Relaxed point defects in InAl2P3 (Imm2)

Each is one defect in a periodic cell, named by the atoms that it adds and removes. Nearby atoms may have rearranged, and its site needn't be the most stable one. Unless it was free, the lattice is the bulk crystal's, which may come from another functional.

One Al vacancy (Al23In12P36), relaxed in r2SCAN:
71
Lattice="0 0 -11.235 -11.897 0 0 -11.897 11.9068 -11.235" pbc="T T T"
In -15.872 11.899 -22.447
Al -17.85 9.88 -19.635
Al -13.898 9.949 -19.616
Al -9.903 9.898 -19.632
P -17.863 11.902 -18.391
P -17.845 8.011 -18.165
P -13.847 8.061 -18.209
P -9.904 8.051 -18.165
Al -15.824 7.948 -16.881
Al -11.894 7.992 -16.862
In -11.903 11.89 -16.859
Al -7.942 7.942 -16.837
In -19.863 11.898 -16.821
P -7.959 5.935 -15.558
P -15.832 5.952 -15.588
P -11.89 5.951 -15.631
P -15.87 9.816 -15.396
P -11.907 9.815 -15.352
P -19.865 9.786 -15.333
Al -13.9 9.871 -14.054
In -13.833 5.938 -14.022
In -9.97 5.936 -13.997
In -17.838 5.959 -14.036
Al -9.959 9.81 -13.981
Al -17.854 9.889 -14.044
P -21.794 11.854 -12.799
P -13.898 11.876 -12.804
P -13.756 3.79 -12.527
P -10.022 3.775 -12.527
P -5.937 3.881 -12.539
P -17.893 8.04 -12.546
P -13.927 8.025 -12.549
P -10.051 7.955 -12.421
In -11.895 11.861 -11.272
Al -15.828 3.978 -11.181
P -11.881 3.959 -11.21
Al -7.951 3.954 -11.187
Al -15.909 7.939 -11.216
Al -7.983 7.927 -11.201
In -19.803 11.889 -11.231
Al -12.082 7.928 -11.049
P -11.886 2.127 -9.888
P -8.039 5.941 -9.926
P -15.728 5.97 -9.934
P -7.912 2.075 -9.757
P -3.968 2.095 -9.75
P -19.829 9.808 -9.745
P -15.871 9.814 -9.737
P -11.911 9.853 -9.701
In -13.314 6.238 -8.826
In -17.826 5.939 -8.454
In -10.234 5.977 -8.506
Al -5.943 2.017 -8.397
Al -13.871 2.135 -8.448
Al -9.894 2.065 -8.443
P -9.931 0.035 -7.211
P -1.975 0.098 -7.211
P -13.79 4.074 -7.115
P -9.896 3.886 -6.957
P -5.926 3.876 -6.929
Al -11.895 3.947 -5.677
Al -15.766 4.008 -5.706
In -3.955 0.033 -5.612
Al -7.931 3.948 -5.618
P -11.897 2.086 -4.174
P -3.926 2.157 -4.162
P -7.932 2.1 -4.111
Al -9.942 1.94 -2.831
Al -13.848 1.959 -2.833
Al -5.921 2.04 -2.813
P -5.93 0.012 -1.584
